Relaxed point defects in HgMgTe2 (I-42d)

Each is one defect in a periodic cell, named by the atoms that it adds and removes. Nearby atoms may have rearranged, and its site needn't be the most stable one. Unless it was free, the lattice is the bulk crystal's, which may come from another functional.

One Hg vacancy (Hg15Mg16Te32), relaxed in r2SCAN+rVV10:
63
Lattice="-12.9271 0 0 -12.9271 -12.9271 0 6.4635 6.4635 13.0283" pbc="T T T"
Mg -22.674 -9.771 0.031
Hg -12.927 -6.464 0.024
Hg -6.464 -6.464 0
Mg -3.18 -3.156 0.031
Te -24.342 -11.5 1.417
Te -1.512 -1.427 1.417
Te -17.725 -11.322 1.624
Te -8.135 -8.096 1.62
Te -17.719 -4.831 1.62
Te -8.129 -1.605 1.624
Te -14.559 -8.105 1.655
Te -11.295 -4.822 1.655
Hg -12.75 -9.803 3.126
Hg -13.104 -3.124 3.126
Hg -19.391 -9.718 3.247
Hg -6.463 -3.209 3.247
Mg -3.157 -0.062 3.185
Mg -9.77 0.062 3.185
Mg -16.15 -6.473 3.258
Mg -9.704 -6.454 3.258
Te -11.342 -1.587 4.835
Te -1.585 1.587 4.835
Te -17.781 -8.051 4.888
Te -11.317 -8.062 4.875
Te -14.537 -4.865 4.875
Te -8.073 -4.876 4.888
Te -4.821 -1.569 4.88
Te -8.106 1.569 4.88
Hg -9.667 -9.658 6.537
Mg -12.927 -6.464 6.514
Mg -6.464 -6.464 6.537
Hg -16.188 -3.269 6.537
Hg -9.733 -3.203 6.492
Mg -6.464 0 6.514
Mg 0 0 6.491
Hg -3.194 3.203 6.492
Te -14.514 -1.609 8.14
Te -8.033 -1.643 8.149
Te -4.894 1.643 8.149
Te 1.587 1.609 8.14
Te -14.525 -8.074 8.153
Te -8.05 -8.049 8.193
Te -17.804 -4.878 8.193
Te -11.329 -4.854 8.153
Mg -6.526 -3.306 9.844
Mg -12.937 -3.241 9.77
Hg -9.672 -0.001 9.781
Hg -3.255 0.001 9.781
Mg 0.01 3.241 9.77
Mg -6.401 3.306 9.844
Hg -16.267 -6.64 9.902
Hg -9.587 -6.287 9.902
Te -14.568 -4.832 11.373
Te -11.295 -1.672 11.408
Te -4.859 -1.666 11.405
Te -8.068 1.666 11.405
Te -1.632 1.672 11.408
Te 1.641 4.832 11.373
Te -7.89 -4.951 11.611
Te -5.037 4.951 11.611
Hg -12.927 -6.464 13.005
Mg -9.62 -3.283 12.997
Mg -3.307 3.283 12.997
